Relaxed surfaces of BaNiO3 (P63/mmc)

Miller indices refer to the conventional cell with roughly a = 5.6 Å, c = 4.8 Å. A slab's termination, or an adsorbate's site, needn't be the most stable one. Unless it was free, the lattice is the bulk crystal's, which may come from another functional.

A (10-11) slab (12 Ba, 12 Ni and 36 O atoms), relaxed in RPBE:
60
Lattice="5.7713 0 0 0 14.0275 0 0 0 26.3194" pbc="T T F"
Ni 0 1.993 7.683
O 1.236 3.192 8.006
O 4.536 3.192 8.006
O 0 0.367 8.195
O 1.514 9.889 8.631
O 4.258 9.889 8.631
Ba 0 11.929 8.916
Ni 0 3.731 9.318
O 2.886 12.408 9.434
O 0 5.6 9.514
Ba 2.886 1.053 9.582
Ba 2.886 5.74 9.662
Ni 2.886 10.203 9.708
Ba 0 8.459 10.297
O 2.886 8.467 10.379
O 1.257 3.775 10.736
O 4.515 3.775 10.736
O 1.631 10.915 11.114
O 4.141 10.915 11.114
Ni 2.886 12.298 11.307
Ni 0 5.083 11.379
O 1.634 13.81 11.643
O 4.137 13.81 11.643
O 1.276 6.371 11.887
O 4.495 6.371 11.887
Ba 0 1.97 12.686
Ni 2.886 0.113 13.034
O 2.886 2.082 13.064
O 0 8.562 13.096
Ba 2.886 8.924 13.074
Ba 0 11.898 13.245
O 2.886 12.26 13.224
O 0 4.712 13.255
Ni 0 6.681 13.285
Ba 2.886 4.825 13.633
O 1.61 0.423 14.432
O 4.162 0.423 14.432
O 1.252 7.012 14.677
O 4.52 7.012 14.677
Ni 2.886 1.711 14.94
Ni 0 8.523 15.013
O 1.255 9.907 15.206
O 4.516 9.907 15.206
O 1.629 3.019 15.584
O 4.142 3.019 15.584
O 0 12.355 15.941
Ba 2.886 12.363 16.022
Ni 0 10.619 16.611
Ba 0 1.054 16.658
Ba 0 5.741 16.737
O 2.886 1.195 16.805
O 0 8.414 16.885
Ni 2.886 3.063 17.001
Ba 2.886 8.893 17.403
O 1.372 10.933 17.688
O 4.399 10.933 17.688
O 2.886 6.428 18.125
O 1.65 3.603 18.313
O 4.121 3.603 18.313
Ni 2.886 4.802 18.637

A (10-11) slab (12 Ba, 12 Ni and 36 O atoms), relaxed in RPBE:
60
Lattice="5.7713 0 0 0 14.0275 0 0 0 26.3194" pbc="T T F"
O 0 0.116 7.285
Ni 0 1.753 7.642
O 1.229 2.96 8.082
O 4.542 2.96 8.082
O 1.502 10.032 8.653
O 4.269 10.032 8.653
Ba 0 12.095 8.931
Ni 0 3.549 9.324
O 0 5.449 9.456
O 2.886 12.388 9.525
Ba 2.886 5.788 9.632
Ni 2.886 10.312 9.734
Ba 2.886 1.52 9.934
Ba 0 8.533 10.234
O 2.886 8.511 10.319
O 1.278 3.68 10.758
O 4.493 3.68 10.758
O 1.633 10.945 11.186
O 4.138 10.945 11.186
Ni 0 5.02 11.317
Ni 2.886 12.328 11.383
O 1.631 13.839 11.735
O 4.141 13.839 11.735
O 1.266 6.335 11.778
O 4.506 6.335 11.778
Ba 0 1.978 12.833
O 0 8.537 13.01
Ba 2.886 8.943 13.025
Ni 2.886 0.129 13.126
O 2.886 2.084 13.096
O 0 4.71 13.223
Ni 0 6.665 13.194
Ba 0 11.879 13.294
O 2.886 12.285 13.31
Ba 2.886 4.817 13.487
O 1.62 0.459 14.542
O 4.151 0.459 14.542
O 1.255 6.983 14.584
O 4.517 6.983 14.584
Ni 0 8.494 14.936
Ni 2.886 1.774 15.002
O 1.253 9.876 15.134
O 4.519 9.876 15.134
O 1.607 3.115 15.561
O 4.164 3.115 15.561
O 0 12.31 16
Ba 2.886 12.289 16.085
Ba 0 5.274 16.385
Ni 0 10.51 16.586
Ba 0 1.006 16.687
O 0 8.434 16.794
O 2.886 1.345 16.863
Ni 2.886 3.245 16.996
Ba 2.886 8.727 17.388
O 1.383 10.79 17.667
O 4.388 10.79 17.667
O 1.657 3.834 18.238
O 4.115 3.834 18.238
Ni 2.886 5.041 18.677
O 2.886 6.678 19.034

A (10-11) slab with H added as an adsorbate (24 Ba, 1 H, 24 Ni and 72 O atoms), relaxed in RPBE with the first 62 atoms held:
121
Lattice="11.5427 0 0 0 14.0275 0 0 0 26.3194" pbc="T T F"
O 0 0.116 6.035
O 5.771 0.116 6.035
Ni 0 1.753 6.392
Ni 5.771 1.753 6.392
O 1.229 2.96 6.832
O 4.542 2.96 6.832
O 7 2.96 6.832
O 10.314 2.96 6.832
O 1.502 10.032 7.403
O 4.269 10.032 7.403
O 7.274 10.032 7.403
O 10.04 10.032 7.403
Ba 0 12.095 7.681
Ba 5.771 12.095 7.681
Ni 0 3.549 8.074
Ni 5.771 3.549 8.074
O 0 5.449 8.206
O 5.771 5.449 8.206
O 2.886 12.388 8.275
O 8.657 12.388 8.275
Ba 2.886 5.788 8.382
Ba 8.657 5.788 8.382
Ni 2.886 10.312 8.484
Ni 8.657 10.312 8.484
Ba 2.886 1.52 8.684
Ba 8.657 1.52 8.684
Ba 0 8.533 8.984
Ba 5.771 8.533 8.984
O 2.886 8.511 9.069
O 8.657 8.511 9.069
O 1.278 3.68 9.508
O 4.493 3.68 9.508
O 7.05 3.68 9.508
O 10.264 3.68 9.508
O 1.633 10.945 9.936
O 4.138 10.945 9.936
O 7.404 10.945 9.936
O 9.91 10.945 9.936
Ni 0 5.02 10.067
Ni 5.771 5.02 10.067
Ni 2.886 12.328 10.133
Ni 8.657 12.328 10.133
O 1.266 6.335 10.528
O 4.506 6.335 10.528
O 7.037 6.335 10.528
O 10.277 6.335 10.528
O 1.631 13.839 10.485
O 4.141 13.839 10.485
O 7.402 13.839 10.485
O 9.912 13.839 10.485
Ba 0 1.978 11.583
Ba 5.771 1.978 11.583
O 2.886 2.084 11.846
O 8.657 2.084 11.846
O 0 8.537 11.76
O 5.771 8.537 11.76
Ba 2.886 8.943 11.775
Ba 8.657 8.943 11.775
Ni 2.886 0.129 11.876
Ni 8.657 0.129 11.876
Ni 0 6.665 11.944
Ni 5.771 6.665 11.944
O 0 4.71 11.977
O 5.772 4.713 11.977
Ba 5.776 11.897 12.024
Ba 11.538 11.88 12.041
O 2.887 12.284 12.061
O 8.656 12.285 12.061
Ba 2.885 4.811 12.235
Ba 8.659 4.811 12.234
O 1.628 0.45 13.297
O 4.158 0.456 13.29
O 7.393 0.46 13.293
O 9.923 0.458 13.291
O 1.257 6.984 13.335
O 4.52 6.99 13.342
O 7.023 6.996 13.332
O 10.289 6.985 13.334
Ni 0 8.494 13.686
Ni 5.766 8.484 13.683
Ni 2.891 1.77 13.755
Ni 8.66 1.773 13.753
O 1.26 9.875 13.872
O 4.492 9.878 13.932
O 7.013 9.894 13.89
O 10.293 9.881 13.892
O 1.612 3.105 14.316
O 4.169 3.112 14.311
O 7.381 3.116 14.314
O 9.938 3.113 14.312
O 0.029 12.317 14.74
O 5.786 12.281 14.728
Ba 2.911 12.278 14.806
Ba 8.646 12.263 14.852
Ba 11.54 5.242 15.116
Ba 5.78 5.262 15.14
Ni 0.027 10.517 15.327
Ni 5.827 10.462 15.279
Ba 0.003 0.979 15.434
Ba 5.783 1.024 15.419
O 0.017 8.441 15.548
O 5.796 8.449 15.544
O 2.897 1.335 15.614
O 8.66 1.342 15.614
Ni 2.891 3.236 15.752
Ni 8.662 3.242 15.752
Ba 2.844 8.698 16.078
Ba 8.701 8.751 16.2
O 1.438 10.796 16.392
O 10.206 10.813 16.433
O 7.155 10.779 16.474
O 4.512 10.808 16.621
O 1.666 3.837 16.991
O 4.126 3.817 16.993
O 7.433 3.83 16.994
O 9.892 3.827 16.993
Ni 2.905 5.046 17.4
Ni 8.664 5.041 17.422
H 5.115 10.994 17.364
O 2.927 6.687 17.747
O 8.662 6.674 17.802

A (10-11) slab (24 Ba, 24 Ni and 72 O atoms), relaxed in RPBE with the first 62 atoms held:
120
Lattice="11.5427 0 0 0 14.0275 0 0 0 26.3194" pbc="T T F"
O 0 0.116 6.035
O 5.771 0.116 6.035
Ni 0 1.753 6.392
Ni 5.771 1.753 6.392
O 1.229 2.96 6.832
O 4.542 2.96 6.832
O 7 2.96 6.832
O 10.314 2.96 6.832
O 1.502 10.032 7.403
O 4.269 10.032 7.403
O 7.274 10.032 7.403
O 10.04 10.032 7.403
Ba 0 12.095 7.681
Ba 5.771 12.095 7.681
Ni 0 3.549 8.074
Ni 5.771 3.549 8.074
O 0 5.449 8.206
O 5.771 5.449 8.206
O 2.886 12.388 8.275
O 8.657 12.388 8.275
Ba 2.886 5.788 8.382
Ba 8.657 5.788 8.382
Ni 2.886 10.312 8.484
Ni 8.657 10.312 8.484
Ba 2.886 1.52 8.684
Ba 8.657 1.52 8.684
Ba 0 8.533 8.984
Ba 5.771 8.533 8.984
O 2.886 8.511 9.069
O 8.657 8.511 9.069
O 1.278 3.68 9.508
O 4.493 3.68 9.508
O 7.05 3.68 9.508
O 10.264 3.68 9.508
O 1.633 10.945 9.936
O 4.138 10.945 9.936
O 7.404 10.945 9.936
O 9.91 10.945 9.936
Ni 0 5.02 10.067
Ni 5.771 5.02 10.067
Ni 2.886 12.328 10.133
Ni 8.657 12.328 10.133
O 1.266 6.335 10.528
O 4.506 6.335 10.528
O 7.037 6.335 10.528
O 10.277 6.335 10.528
O 1.631 13.839 10.485
O 4.141 13.839 10.485
O 7.402 13.839 10.485
O 9.912 13.839 10.485
Ba 0 1.978 11.583
Ba 5.771 1.978 11.583
O 2.886 2.084 11.846
O 8.657 2.084 11.846
O 0 8.537 11.76
O 5.771 8.537 11.76
Ba 2.886 8.943 11.775
Ba 8.657 8.943 11.775
Ni 2.886 0.129 11.876
Ni 8.657 0.129 11.876
Ni 0 6.665 11.944
Ni 5.771 6.665 11.944
O 0 4.711 11.975
O 5.772 4.71 11.974
Ba 0 11.88 12.044
Ba 5.772 11.881 12.043
O 2.886 12.285 12.06
O 8.657 12.285 12.06
Ba 2.887 4.818 12.239
Ba 8.655 4.817 12.238
O 1.619 0.46 13.291
O 4.151 0.46 13.292
O 7.391 0.459 13.291
O 9.923 0.459 13.291
O 1.255 6.983 13.334
O 4.517 6.983 13.335
O 7.026 6.983 13.334
O 10.288 6.984 13.334
Ni 0 8.494 13.687
Ni 5.772 8.495 13.685
Ni 2.885 1.774 13.752
Ni 8.657 1.773 13.753
O 1.253 9.877 13.883
O 4.518 9.877 13.882
O 7.025 9.878 13.881
O 10.29 9.877 13.884
O 1.608 3.116 14.314
O 4.164 3.114 14.313
O 7.38 3.112 14.316
O 9.935 3.112 14.316
O 0.001 12.312 14.752
Ba 2.887 12.285 14.833
O 5.773 12.312 14.751
Ba 8.655 12.286 14.834
Ba 5.774 5.278 15.139
Ba 11.54 5.261 15.122
Ni 0.001 10.508 15.336
Ni 5.773 10.509 15.335
Ba 0.001 0.999 15.437
Ba 5.771 1.007 15.44
O 0.001 8.439 15.546
O 5.773 8.439 15.543
O 2.885 1.344 15.614
O 8.657 1.34 15.613
Ni 2.887 3.242 15.749
Ni 8.657 3.236 15.754
Ba 2.891 8.726 16.14
Ba 8.657 8.727 16.142
O 1.385 10.789 16.417
O 4.391 10.792 16.416
O 7.155 10.79 16.417
O 10.161 10.791 16.418
O 1.663 3.841 16.991
O 4.121 3.817 16.991
O 7.425 3.818 16.995
O 9.885 3.825 16.996
Ni 2.905 5.037 17.427
Ni 8.651 5.035 17.414
O 2.964 6.674 17.781
O 8.618 6.671 17.776
